Relaxed point defects in Ag2ZnGeSe2S2 (C2)

Each is one defect in a periodic cell, named by the atoms that it adds and removes. Nearby atoms may have rearranged, and its site needn't be the most stable one. Unless it was free, the lattice is the bulk crystal's, which may come from another functional.

One S vacancy (Ag12Ge6S11Se12Zn6, charge -2), loosely relaxed in r2SCAN+rVV10:
47
Lattice="4.4968 -8.0875 5.0253 4.4968 8.0875 5.0253 -4.4427 0 9.961" pbc="T T T"
Ge -0.774 0.226 2.496
Ag 1.415 2.832 2.628
Ag 1.867 -2.571 3.628
Se -0.357 -1.408 4.39
Zn 4.399 -0.018 4.974
Zn 4.43 5.401 5.078
Se 2.577 1.547 5.606
Se 2.712 -4.071 5.693
Ag 0.565 0.027 6.368
S 5.067 -1.331 6.829
S -1.577 1.334 6.826
S 5.132 4.064 6.89
Ge 3.391 -2.682 7.505
Ge 3.391 2.765 7.482
S 1.673 -1.386 8.166
S 1.635 3.965 8.242
Ag -0.471 -2.658 8.616
Ag 6.362 -0.012 8.585
Ag -0.507 2.657 8.691
Se 4.228 -4.045 9.295
Se 4.221 1.465 9.299
Se -2.559 -1.213 9.372
Zn 2.343 0.025 9.93
Zn 2.25 -5.432 9.995
Zn 2.269 5.339 10.056
Se 0.392 -3.976 10.733
Se 7.106 -1.265 10.786
Se 0.425 1.337 10.782
Ag -2.321 0.913 10.879
Ag 5.035 -2.711 11.514
Ag 5.021 2.695 11.606
S 2.958 -1.325 11.718
S 2.883 4 11.9
Ge 1.174 -7.996 12.532
Ge 1.164 -2.492 12.453
Ge 1.16 2.73 12.573
S -0.599 -1.203 12.99
S 6.174 1.266 13.282
S -0.584 3.946 13.286
Ag 4.058 0.009 13.544
Se 2.003 -3.767 14.238
Se 1.945 1.385 14.386
Zn 0.395 -5.418 15.251
Se 4.861 -1.285 15.793
Ag 2.747 -2.707 16.621
Ag 2.744 2.645 16.609
S 4.026 1.41 18.343

One S vacancy (Ag12Ge6S11Se12Zn6, charge -1, atomic moments summing to 0.7 μB), relaxed in r2SCAN+rVV10:
47
Lattice="4.4968 -8.0875 5.0253 4.4968 8.0875 5.0253 -4.4427 0 9.961" pbc="T T T"
Ge -0.757 0.189 2.41
Ag 1.419 2.783 2.708
Ag 1.899 -2.62 3.64
Se -0.286 -1.328 4.317
Zn 4.434 0.014 4.969
Zn 4.429 5.357 5.062
Se 2.595 1.564 5.595
Se 2.712 -4.073 5.727
Ag 0.611 0.034 6.376
S 5.075 -1.298 6.837
S -1.543 1.315 6.829
S 5.136 4.047 6.897
Ge 3.396 -2.64 7.51
Ge 3.396 2.751 7.496
S 1.642 -1.398 8.18
S 1.666 4.014 8.224
Ag -0.451 -2.768 8.61
Ag 6.313 0.059 8.623
Ag -0.432 2.708 8.597
Se 4.247 -4.014 9.285
Se -2.553 -1.269 9.36
Se 4.141 1.45 9.353
Zn 2.305 -5.444 10
Zn 2.235 0.009 9.989
Zn 2.291 5.431 10.002
Se 0.416 -4.032 10.755
Se 7.124 -1.263 10.778
Se 0.281 1.352 10.776
Ag -2.528 0.684 11.091
Ag 5.026 -2.714 11.496
Ag 4.993 2.713 11.662
S 2.931 -1.364 11.759
S 2.848 4.032 11.834
Ge 1.202 -8.004 12.54
Ge 1.156 -2.563 12.499
Ge 1.12 2.755 12.523
S -0.574 -1.238 13.02
S 6.28 1.268 13.239
S -0.635 3.965 13.23
Ag 4.082 0.118 13.44
Se 2.028 -3.833 14.311
Se 1.958 1.439 14.341
Zn 0.357 -5.416 15.229
Se 4.884 -1.199 15.736
Ag 2.784 -2.588 16.594
Ag 2.748 2.636 16.641
S 4.045 1.388 18.375

One Se vacancy (Ag12Ge6S12Se11Zn6, charge +2), relaxed in r2SCAN+rVV10:
47
Lattice="4.4968 -8.0875 5.0253 4.4968 8.0875 5.0253 -4.4427 0 9.961" pbc="T T T"
S 0.502 1.521 1.905
Ag 1.837 -2.516 3.44
Ag 2.01 2.497 3.491
Se -0.34 -1.269 4.277
Zn 4.45 -5.317 4.993
Zn 4.505 -0.031 5.066
Zn 4.482 5.346 5.065
Se 2.636 -3.793 5.599
Se 2.587 1.398 5.762
Ag 0.453 0.027 6.439
S 5.169 -1.391 6.817
S -1.649 1.325 6.884
S 5.13 4.024 6.864
Ge 3.35 -7.999 7.528
Ge 3.479 -2.722 7.612
Ge 3.41 2.764 7.56
S 1.776 -1.245 8.076
S 1.657 4 8.25
Ag -0.348 -2.397 8.411
Ag 6.264 0.082 8.453
Ag -0.44 2.721 8.614
Se -2.568 -1.293 9.353
Se 4.184 1.443 9.36
Zn 2.283 0.015 9.968
Zn 2.284 5.36 10.063
Zn 1.782 -5.756 10.182
Se 0.34 -3.875 10.565
Se 7.124 -1.199 10.664
Se 0.38 1.385 10.736
Ag 5.104 2.911 11.376
Ag -1.855 0.128 11.494
Ag 5.133 -2.457 11.747
S 2.937 -1.492 11.653
S 2.922 4.057 11.891
Ge 1.186 -2.668 12.458
Ge 1.197 2.757 12.515
Ge 1.131 -8.077 12.568
S -0.511 -1.294 13.11
S 6.084 1.392 13.136
S -0.555 4.062 13.154
Ag 3.988 -0.014 13.408
Se 1.948 -3.949 14.289
Se 1.947 1.394 14.323
Se 4.916 -1.211 15.671
Ag 2.854 -2.594 16.447
Ag 2.821 2.743 16.448
S 3.925 1.355 18.213

One Se vacancy (Ag12Ge6S12Se11Zn6, charge +1, atomic moments summing to 0.7 μB), loosely relaxed in r2SCAN+rVV10:
47
Lattice="4.4968 -8.0875 5.0253 4.4968 8.0875 5.0253 -4.4427 0 9.961" pbc="T T T"
S 0.5 1.525 1.898
Ag 1.841 -2.528 3.46
Ag 1.986 2.505 3.508
Se -0.341 -1.267 4.27
Zn 4.441 -5.296 4.989
Zn 4.5 -0.043 5.059
Zn 4.467 5.35 5.05
Se 2.647 -3.801 5.63
Se 2.583 1.401 5.762
Ag 0.452 -0.025 6.468
S 5.135 -1.383 6.821
S -1.625 1.322 6.863
S 5.116 4.04 6.863
Ge 3.357 -7.996 7.524
Ge 3.411 2.757 7.55
Ge 3.54 -2.815 7.725
S 1.795 -1.291 8.098
S 1.659 3.995 8.234
Ag -0.358 -2.396 8.396
Ag 6.253 0.107 8.429
Ag -0.451 2.718 8.612
Se -2.574 -1.283 9.348
Se 4.174 1.444 9.364
Zn 2.265 0 9.942
Zn 2.283 5.359 10.045
Zn 1.829 -5.736 10.154
Se 0.36 -3.889 10.565
Se 7.123 -1.184 10.662
Se 0.389 1.394 10.735
Ag 5.099 2.922 11.372
Ag -1.861 0.142 11.496
Ag 5.125 -2.459 11.737
S 2.937 -1.489 11.653
S 2.917 4.064 11.882
Ge 1.189 -2.668 12.457
Ge 1.195 2.766 12.513
Ge 1.138 -8.064 12.554
S -0.497 -1.299 13.093
S 6.092 1.394 13.132
S -0.561 4.064 13.143
Ag 3.983 -0.013 13.41
Se 1.952 -3.941 14.291
Se 1.948 1.407 14.32
Se 4.921 -1.213 15.672
Ag 2.822 -2.563 16.469
Ag 2.802 2.754 16.464
S 3.939 1.359 18.212

One Ag vacancy (Ag11Ge6S12Se12Zn6, charge -1), loosely relaxed in r2SCAN+rVV10:
47
Lattice="4.4968 -8.0875 5.0253 4.4968 8.0875 5.0253 -4.4427 0 9.961" pbc="T T T"
S 0.743 1.211 1.747
Ag 1.779 2.726 3.419
Ag 1.851 -2.572 3.502
Se -0.33 -1.263 4.27
Zn 4.515 -5.44 5.09
Se 2.616 -3.944 5.678
Se 2.604 1.448 5.658
Ag 0.491 0.027 6.467
S 5.098 -1.332 6.804
S -1.603 1.362 6.792
S 5.102 4.073 6.842
Ge 3.442 -7.982 7.471
Ge 3.382 -2.612 7.501
Ge 3.388 2.765 7.483
S 1.652 -1.352 8.198
S 1.645 4.002 8.201
Ag 6.282 0.064 8.547
Ag -0.555 -2.53 8.567
Ag -0.417 2.617 8.657
Se 4.185 -3.965 9.289
Se 4.137 1.43 9.314
Se -2.532 -1.076 9.41
Zn 2.275 -5.374 10.007
Zn 2.215 0.03 10.04
Zn 2.282 5.399 9.986
Se 0.4 -3.933 10.668
Se 7.094 -1.264 10.727
Se 0.265 1.314 10.811
Ag 4.994 -2.701 11.506
Ag 4.983 2.734 11.498
S 2.911 -1.376 11.814
S 2.889 4.066 11.83
Ge 1.184 -8.025 12.516
Ge 1.141 -2.6 12.515
Ge 1.158 2.755 12.458
S -0.565 -1.255 12.996
S 6.186 1.352 13.204
S -0.534 4.061 13.191
Ag 4.053 0.081 13.516
Se 1.944 -3.982 14.293
Se 1.939 1.454 14.307
Zn 0.027 -0.035 14.891
Zn 0.119 5.469 14.962
Se 4.886 -1.252 15.706
Ag 2.758 -2.677 16.488
Ag 2.765 2.764 16.484
S 3.947 1.368 18.181

One Zn vacancy (Ag12Ge6S12Se12Zn5, charge -2), relaxed in r2SCAN+rVV10:
47
Lattice="4.4968 -8.0875 5.0253 4.4968 8.0875 5.0253 -4.4427 0 9.961" pbc="T T T"
S 0.537 1.372 1.718
Ag 1.724 2.693 3.433
Ag 1.839 -2.709 3.678
Se -0.334 -1.327 4.31
Zn 4.498 -0.032 5.031
Zn 4.489 5.426 5.022
Se 2.761 -4.018 5.739
Se 2.626 1.464 5.682
Ag 0.495 0.023 6.443
S -1.602 1.333 6.784
S 5.156 4.064 6.835
S 5.107 -1.318 6.886
Ge 3.45 -7.999 7.527
Ge 3.346 -2.619 7.485
Ge 3.437 2.771 7.503
S 1.66 -1.292 8.216
S 1.686 4.015 8.181
Ag -0.447 -2.623 8.508
Ag 6.378 0.148 8.484
Ag -0.528 2.927 8.5
Se 4.152 -3.925 9.335
Se -2.555 -1.252 9.256
Se 4.203 1.471 9.344
Zn 2.267 -5.373 10.018
Zn 2.267 0.079 10.007
Zn 2.273 5.357 10.012
Se 0.377 -3.928 10.676
Se 7.094 -1.243 10.741
Se 0.33 1.466 10.66
Ag 4.992 -2.653 11.516
Ag -1.838 0.063 11.549
Ag 5.088 2.879 11.521
S 2.902 -1.289 11.79
S 2.878 4.007 11.829
Ge 1.112 -8 12.467
Ge 1.22 -2.623 12.511
Ge 1.12 2.767 12.489
S -0.534 -1.326 13.136
S 6.17 1.332 13.237
S -0.6 4.059 13.167
Ag 4.052 0.063 13.572
Se 1.783 -4.026 14.262
Se 1.921 1.463 14.317
Se 4.874 -1.327 15.692
Ag 2.695 -2.758 16.346
Ag 2.793 2.638 16.589
S 4.042 1.385 18.288

One Zn vacancy (Ag12Ge6S12Se12Zn5, charge -1, atomic moments summing to 0.8 μB), relaxed in r2SCAN+rVV10:
47
Lattice="4.4968 -8.0875 5.0253 4.4968 8.0875 5.0253 -4.4427 0 9.961" pbc="T T T"
S 0.543 1.392 1.711
Ag 1.738 2.697 3.437
Ag 1.837 -2.709 3.699
Se -0.342 -1.313 4.294
Zn 4.498 -0.029 5.034
Zn 4.501 5.422 5.03
Se 2.771 -4.02 5.737
Se 2.614 1.455 5.678
Ag 0.496 0.017 6.443
S -1.604 1.334 6.784
S 5.158 4.059 6.848
S 5.12 -1.321 6.885
Ge 3.456 -7.993 7.502
Ge 3.354 -2.613 7.495
Ge 3.427 2.769 7.498
S 1.652 -1.298 8.217
S 1.671 4.024 8.171
Ag -0.445 -2.625 8.517
Ag 6.384 0.168 8.494
Ag -0.533 2.928 8.513
Se 4.147 -3.936 9.332
Se -2.552 -1.243 9.269
Se 4.19 1.467 9.346
Zn 2.263 -5.382 10.015
Zn 2.26 0.071 10.014
Zn 2.272 5.363 10.005
Se 0.356 -3.948 10.672
Se 7.092 -1.236 10.711
Se 0.326 1.467 10.662
Ag 5.001 -2.648 11.502
Ag 5.101 2.869 11.517
Ag -1.833 0.074 11.564
S 2.895 -1.304 11.797
S 2.886 4.016 11.822
Ge 1.122 -8.004 12.473
Ge 1.208 -2.637 12.512
Ge 1.126 2.776 12.488
S -0.552 -1.334 13.142
S 6.165 1.333 13.221
S -0.597 4.07 13.169
Ag 4.056 0.059 13.57
Se 1.766 -4.034 14.273
Se 1.924 1.461 14.312
Se 4.867 -1.314 15.685
Ag 2.717 -2.763 16.336
Ag 2.805 2.622 16.592
S 4.05 1.398 18.306

One Ge vacancy (Ag12Ge5S12Se12Zn6, charge -4), loosely relaxed in r2SCAN+rVV10:
47
Lattice="4.4968 -8.0875 5.0253 4.4968 8.0875 5.0253 -4.4427 0 9.961" pbc="T T T"
S 0.57 1.304 1.875
Ag 1.867 2.83 3.2
Ag 1.619 -2.568 3.753
Se -0.441 -1.162 4.173
Zn 4.311 0.021 4.986
Zn 4.577 -5.533 5.148
Zn 4.375 5.478 5.122
Se 2.618 -4.024 5.713
Se 2.473 1.484 5.694
Ag 0.428 -0.359 6.382
S 5.041 -1.343 6.77
S -1.588 1.325 6.8
S 5.125 4.025 6.86
Ge 3.393 -2.7 7.513
Ge 3.38 2.751 7.503
S 1.746 -1.332 8.243
S 1.655 4.041 8.162
Ag -0.456 -2.551 8.465
Ag -0.476 2.796 8.493
Ag 6.288 -0.291 8.662
Se 4.153 -4.014 9.326
Se -2.562 -1.237 9.306
Se 4.286 1.493 9.324
Zn 2.184 -5.519 9.9
Zn 2.399 5.47 9.933
Zn 2.453 0.024 10.043
Se 0.49 1.421 10.628
Se 0.407 -3.91 10.662
Se 7.203 -1.148 10.838
Ag 5.138 -2.541 11.281
Ag -1.725 0.281 11.503
S 2.862 4.055 11.79
S 2.957 -1.342 11.876
Ag 4.92 2.728 11.856
Ge 1.164 -8.01 12.5
Ge 1.158 -2.568 12.484
Ge 1.172 2.764 12.487
S -0.645 -1.355 13.118
S 6.276 1.262 13.185
S -0.491 4.083 13.203
Ag 4.095 0.296 13.503
Se 1.902 -3.917 14.297
Se 1.842 1.391 14.326
Se 4.887 -1.25 15.704
Ag 2.772 -2.606 16.508
Ag 2.795 2.742 16.464
S 3.924 1.341 18.189

One Ge vacancy (Ag12Ge5S12Se12Zn6, charge -3, atomic moments summing to 0.8 μB), relaxed in r2SCAN+rVV10:
47
Lattice="4.4968 -8.0875 5.0253 4.4968 8.0875 5.0253 -4.4427 0 9.961" pbc="T T T"
S 0.568 1.295 1.842
Ag 1.85 2.791 3.211
Ag 1.642 -2.58 3.784
Se -0.436 -1.159 4.146
Zn 4.331 0.031 4.98
Zn 4.543 -5.516 5.129
Zn 4.375 5.471 5.108
Se 2.492 1.491 5.686
Se 2.551 -4.053 5.763
Ag 0.428 -0.315 6.36
S 5.038 -1.349 6.766
S -1.598 1.335 6.793
S 5.125 4.046 6.869
Ge 3.376 -2.678 7.523
Ge 3.385 2.762 7.504
S 1.648 4.053 8.141
S 1.72 -1.319 8.234
Ag -0.472 -2.553 8.491
Ag -0.468 2.792 8.497
Ag 6.275 -0.328 8.68
Se 4.173 -3.998 9.316
Se -2.581 -1.221 9.296
Se 4.28 1.482 9.323
Zn 2.219 -5.486 9.91
Zn 2.399 5.462 9.917
Zn 2.438 0.023 10.046
Se 0.472 1.424 10.635
Se 0.412 -3.92 10.662
Se 7.222 -1.137 10.86
Ag 5.148 -2.524 11.264
Ag -1.73 0.236 11.524
S 2.879 4.061 11.785
S 2.959 -1.327 11.895
Ag 4.909 2.655 11.881
Ge 1.15 -7.993 12.494
Ge 1.173 -2.581 12.484
Ge 1.169 2.78 12.473
S -0.634 -1.375 13.129
S 6.363 1.254 13.185
S -0.51 4.085 13.184
Ag 4.163 0.314 13.556
Se 1.892 -3.937 14.3
Se 1.86 1.409 14.306
Se 4.885 -1.239 15.674
Ag 2.771 -2.607 16.486
Ag 2.781 2.747 16.47
S 3.888 1.327 18.187

One interstitial S atom (Ag12Ge6S13Se12Zn6, charge -2), loosely relaxed in r2SCAN+rVV10:
49
Lattice="4.4968 -8.0875 5.0253 4.4968 8.0875 5.0253 -4.4427 0 9.961" pbc="T T T"
S 0.725 1.441 1.768
Ag 1.917 -2.592 3.049
Ag 1.679 2.721 3.695
Se -0.257 -1.265 4.073
S 2.513 -4.86 4.58
Zn 4.311 5.474 4.924
Zn 4.63 0.067 5.212
Se 2.57 1.31 5.718
Se 1.539 -3.261 5.846
Ag 0.613 -0.447 6.466
S 4.896 4.05 6.667
S -1.313 1.169 6.775
S 5.358 -1.086 7.016
Ge 3.42 -7.861 7.43
Ge 3.663 -2.841 7.435
Ge -3.066 -0.073 7.411
Ge 3.271 2.742 7.475
S 1.797 -6.495 8.218
S 1.58 4.028 8.181
Ag -0.271 -2.631 8.358
S 1.905 -1.418 8.353
Ag 6.516 0.608 8.432
Ag -0.435 2.588 8.603
Se -2.506 -1.432 9.298
Se 4.049 1.443 9.289
Se 4.277 -3.94 9.702
Zn 2.421 5.346 9.894
Zn 2.219 0.037 10.081
Zn 2.431 -5.355 10.2
Se 7.069 -0.978 10.573
Se 0.484 -3.888 10.735
Se 0.292 1.387 10.809
Ag 5.148 -2.383 11.605
Ag -1.782 -0.17 11.558
Ag 4.743 2.486 11.607
S 2.784 4.052 11.811
S 2.958 -1.196 11.944
Ge 1.277 -2.556 12.54
Ge 1.045 2.843 12.542
S -0.098 -6.696 12.981
S -0.738 4.103 13.1
S -0.436 -1.347 13.354
Ag 4.119 0.369 13.584
Se 2.114 -3.864 14.33
Se 1.935 1.613 14.389
Zn 0.259 -5.335 14.909
Se 5.097 -1.235 15.564
Ag 2.9 -2.382 16.398
Ag 2.793 2.97 16.637

One interstitial Se atom (Ag12Ge6S12Se13Zn6, charge -2), loosely relaxed in r2SCAN+rVV10:
49
Lattice="4.4968 -8.0875 5.0253 4.4968 8.0875 5.0253 -4.4427 0 9.961" pbc="T T T"
S 0.63 1.191 1.688
Ag 1.594 2.968 3.234
Ag 1.672 -2.445 3.496
Se -0.338 -1.127 4.402
Zn 4.422 5.258 5.195
Se 2.671 -4.019 5.381
Se 2.826 1.537 5.628
Ag 0.602 0.419 6.46
S 5.216 -1.281 6.66
S 5.233 3.968 6.942
S -1.793 1.048 6.95
Ge 3.366 -8.054 7.513
Ge 3.459 2.727 7.569
Se 3.451 -4.139 7.771
S 1.617 -1.126 8.14
Ag -0.392 3.012 8.078
S 1.852 4.156 8.128
Ag 6.228 0.149 8.419
Ag -0.3 -2.615 8.477
Ge 3.848 -1.888 8.501
Se -2.608 -1.534 9.345
Se 4.071 1.351 9.394
Zn 1.942 0.16 9.99
Zn 2.388 5.336 10.023
Zn 2.175 -5.638 10.141
Se 4.402 -4.814 10.35
Se 0.366 -4.022 10.644
Se 0.226 1.757 10.573
Se 7.083 -1.27 10.708
Ag 4.758 -2.365 11.142
Ag -1.608 -0.003 11.261
Ag 5.154 2.732 11.368
S 2.647 -1.24 11.8
S 2.999 4.014 11.828
Ge 1.07 -2.67 12.474
Ge 1.184 2.834 12.465
Ge 1.06 7.818 12.537
S -0.596 -1.304 13.121
S 6.07 1.232 13.215
S -0.574 3.997 13.274
Ag 4.132 -0.281 13.566
Se 2.058 1.409 14.129
Se 1.941 -4.031 14.211
Zn 0.026 -5.537 14.847
Zn 0.161 0.064 14.919
Se 4.814 -1.582 15.714
Ag 2.769 2.568 16.37
Ag 2.597 -2.908 16.582
S 3.943 1.189 18.098

One interstitial Ag atom (Ag13Ge6S12Se12Zn6, charge +1), relaxed in r2SCAN+rVV10:
49
Lattice="4.4968 -8.0875 5.0253 4.4968 8.0875 5.0253 -4.4427 0 9.961" pbc="T T T"
S 0.592 1.391 1.887
Ag 1.787 -2.589 3.581
Ag 1.804 2.847 3.566
Se -0.327 -1.226 4.331
Zn 4.421 -5.349 5.052
Zn 4.486 5.434 5.091
Se 2.561 -3.946 5.737
Se 2.642 1.467 5.704
Ag 0.53 0.08 6.488
S -1.619 1.334 6.74
S 5.135 -1.35 6.848
S 5.157 4.08 6.867
Ge 3.357 -8.014 7.541
Ge 3.4 -2.605 7.518
Ge 3.448 2.777 7.516
S 1.682 -1.32 8.186
Ag -0.325 2.983 8.203
S 1.779 4.114 8.204
Ag -0.399 -2.622 8.51
Ag 6.264 0.092 8.534
Se -2.549 -1.237 9.221
Se 4.166 -3.929 9.336
Se 4.188 1.462 9.346
Ag -2.004 1.43 9.666
Zn 2.279 -5.35 9.976
Zn 2.306 0.015 9.988
Zn 2.291 5.438 10.065
Se 0.375 -3.959 10.678
Se 7.104 -1.209 10.72
Se 0.427 1.431 10.742
Ag 5.022 -2.658 11.528
Ag 4.945 2.723 11.552
S 2.914 -1.362 11.792
Ag -1.96 -0.272 11.801
S 2.895 4.078 11.851
Ge 1.204 -2.646 12.454
Ge 1.183 2.795 12.536
S 6.15 1.359 13.233
S -0.517 4.085 13.223
S -0.467 -1.402 13.285
Ag 4.033 0.098 13.47
Se 1.962 -3.936 14.344
Se 1.98 1.464 14.333
Zn 0.108 0.052 15.035
Se 4.829 -1.267 15.635
Ag 2.765 2.731 16.524
Ag 2.773 -2.67 16.567
Ge 5.607 0.057 17.42
S 3.939 1.352 18.204

One interstitial Zn atom (Ag12Ge6S12Se12Zn7, charge +2), relaxed in r2SCAN+rVV10:
49
Lattice="4.4968 -8.0875 5.0253 4.4968 8.0875 5.0253 -4.4427 0 9.961" pbc="T T T"
S 0.645 1.331 1.897
Ag 1.787 2.935 3.445
Ag 1.804 -2.509 3.49
Se -0.343 -1.268 4.339
Zn 4.497 -5.612 5.051
Zn 4.514 0.282 5.083
Se 2.557 1.545 5.658
Se 2.596 -3.994 5.787
Ag 0.487 0.128 6.442
S -1.642 1.362 6.82
S 5.002 -1.332 6.903
S 5.099 4.08 6.883
Ge 3.398 -8.045 7.539
Ge 3.371 2.802 7.517
Ge 3.255 -2.635 7.719
S 1.568 -1.291 8.208
S 1.625 3.991 8.268
Ag -0.505 -2.622 8.407
Ag 6.34 0.083 8.647
Ag -0.239 2.367 8.561
Se 4.152 1.366 9.24
Se -2.547 -1.258 9.294
Se 4.164 -3.954 9.429
Zn 2.267 -5.409 10.026
Zn 2.249 0.033 10.023
Zn 2.248 5.402 10.025
Se 0.377 -3.932 10.584
Se 7.126 -1.278 10.75
Se 0.322 1.306 10.844
Ag 4.818 2.423 11.525
Ag 5.069 -2.67 11.598
Ag -1.836 -0.149 11.587
S 3.004 -1.318 11.784
S 2.912 3.992 11.766
Ge 1.327 -2.661 12.303
Ge 1.163 -8.046 12.496
Ge 1.182 2.776 12.507
S -0.373 -1.376 13.228
S 6.206 1.371 13.212
S -0.51 4.089 13.165
Ag 4.096 0.092 13.548
Se 2.016 -4.052 14.202
Se 2.02 1.497 14.339
Zn 0.079 5.395 15.006
Zn 0.144 -2.742 15.051
Se 4.856 -1.258 15.704
Ag 2.738 -2.66 16.477
Ag 2.766 2.851 16.514
S 3.94 1.365 18.136

One interstitial Zn atom (Ag12Ge6S12Se12Zn7, charge +1, atomic moments summing to 0.7 μB), relaxed in r2SCAN+rVV10:
49
Lattice="4.4968 -8.0875 5.0253 4.4968 8.0875 5.0253 -4.4427 0 9.961" pbc="T T T"
S 0.624 1.299 1.968
Ge -1.114 -0.001 2.534
Ag 1.822 -2.444 3.464
Ag 1.792 2.92 3.5
Se -0.372 -1.307 4.374
Zn 4.448 0.247 5.027
Zn 4.533 -5.649 5.111
Se 2.537 1.549 5.696
Se 2.587 -3.992 5.772
Ag 0.447 0.12 6.459
S -1.663 1.393 6.806
S 4.983 -1.355 6.852
S 5.129 4.099 6.885
Ge 3.38 2.841 7.514
Ge 3.25 -2.632 7.683
S 1.577 -1.276 8.206
S 1.616 4.023 8.252
Ag -0.488 -2.642 8.395
Ag -0.25 2.407 8.544
Ag 6.303 0.015 8.59
Se 4.176 1.408 9.218
Se -2.519 -1.239 9.268
Se 4.138 -3.961 9.399
Zn 2.223 -5.407 9.989
Zn 2.277 0.072 9.996
Zn 2.205 5.396 10.043
Se 0.347 -3.966 10.508
Se 7.152 -1.288 10.729
Se 0.336 1.319 10.824
Ag 5.069 -2.674 11.547
Ag 4.832 2.449 11.517
Ag -1.833 -0.112 11.563
S 3.103 -1.201 11.719
S 2.892 3.982 11.762
Ge 1.462 -2.705 12.284
Ge 1.15 -8.018 12.496
Ge 1.177 2.759 12.519
S -0.365 -1.336 13.21
S 6.199 1.341 13.197
S -0.494 4.076 13.211
Ag 4.051 0.15 13.572
Se 1.974 1.506 14.38
Se 2.028 -4.21 14.46
Zn 0.147 -2.772 14.949
Zn 0.121 5.412 15.01
Se 4.83 -1.237 15.714
Ag 2.761 -2.674 16.537
Ag 2.8 2.847 16.557
S 3.914 1.343 18.193

One interstitial Ge atom (Ag12Ge7S12Se12Zn6, charge +4), loosely relaxed in r2SCAN+rVV10:
49
Lattice="4.4968 -8.0875 5.0253 4.4968 8.0875 5.0253 -4.4427 0 9.961" pbc="T T T"
S 0.653 1.341 1.961
Ag 1.731 -2.352 3.327
Ag 1.778 3.068 3.411
Se -0.38 -1.251 4.36
Zn 4.476 0.481 5.016
Zn 4.528 5.38 5.076
Se 2.492 1.599 5.626
Se 2.67 -3.985 5.752
Ag 0.436 0.181 6.43
S 4.939 -1.352 6.799
S -1.683 1.425 6.844
S 5.098 4.05 6.892
Ge 3.387 -8.045 7.543
Ge 3.351 2.793 7.502
Ge 3.189 -2.642 7.813
S 1.522 -1.264 8.18
Ag -0.526 -2.608 8.307
S 1.6 3.935 8.305
Ag 6.363 0.009 8.645
Ag -0.279 2.335 8.585
Se 4.16 1.263 9.142
Se -2.552 -1.279 9.271
Se 4.178 -3.906 9.485
Zn 2.262 -5.389 10.014
Zn 2.237 0.019 10.006
Zn 2.238 5.377 10.01
Se 0.352 -3.909 10.51
Se 7.127 -1.3 10.765
Se 0.326 1.285 10.86
Ag 4.765 2.302 11.428
Ag -1.825 -0.08 11.494
Ag 5.081 -2.645 11.713
S 2.947 3.957 11.709
S 3.022 -1.299 11.785
Ge 1.364 -2.676 12.18
Ge 1.16 -8.067 12.47
Ge 1.211 2.787 12.49
S 6.24 1.472 13.136
S -0.376 -1.377 13.213
S -0.472 4.085 13.183
Ag 4.178 0.15 13.501
Se 1.921 -3.988 14.262
Se 2.056 1.49 14.301
Zn 0.086 -5.844 14.984
Ge 0.071 -2.707 14.993
Se 4.867 -1.239 15.646
Ag 2.773 2.875 16.451
Ag 2.8 -2.453 16.717
S 3.918 1.345 18.06

One interstitial Ge atom (Ag12Ge7S12Se12Zn6, charge +2), relaxed in r2SCAN+rVV10:
49
Lattice="4.4968 -8.0875 5.0253 4.4968 8.0875 5.0253 -4.4427 0 9.961" pbc="T T T"
S 0.641 1.347 1.887
Ag 1.875 -2.608 3.421
Ag 1.808 2.77 3.601
Se -0.261 -1.286 4.273
Zn 4.459 -5.439 5.133
Zn 4.552 -0.054 5.095
Se 2.668 -3.87 5.668
Se 2.635 1.361 5.696
Ag 0.544 -0.069 6.501
S -1.584 1.219 6.641
S 5.124 4.043 6.823
S 5.176 -1.37 6.908
Ge 3.396 -8.021 7.515
Ge 3.431 -2.631 7.542
Ge 3.461 2.691 7.461
Ag -0.568 3.126 7.741
S 1.735 4.059 8.149
S 1.713 -1.362 8.234
Ag -0.359 -2.725 8.396
Ag 6.248 0.101 8.61
Se -2.466 -1.311 9.238
Se 4.159 -4.003 9.338
Se 4.192 1.511 9.371
Zn 2.24 -5.43 9.932
Zn 2.368 0.024 9.975
Zn 2.337 5.573 10.093
Ge 0.149 3.822 10.189
Se 0.385 -3.966 10.652
Se 7.147 -1.255 10.713
Se 0.387 1.38 10.835
Ag 5.045 -2.624 11.433
Ag -1.843 -0.114 11.458
Ag 5.067 2.902 11.519
S 2.938 -1.332 11.8
S 2.834 3.963 11.825
Ge 1.189 -2.589 12.399
Ge 1.18 -7.977 12.574
Ge 1.243 2.647 12.755
S 6.144 1.331 13.144
S -0.469 -1.302 13.155
S -0.507 3.992 13.238
Ag 4.088 0.027 13.528
Se 1.925 -4.01 14.243
Se 2.058 1.366 14.518
Zn 0.101 5.436 15
Se 4.862 -1.183 15.77
Ag 2.746 -2.729 16.491
Ag 2.818 2.805 16.665
S 3.956 1.345 18.297
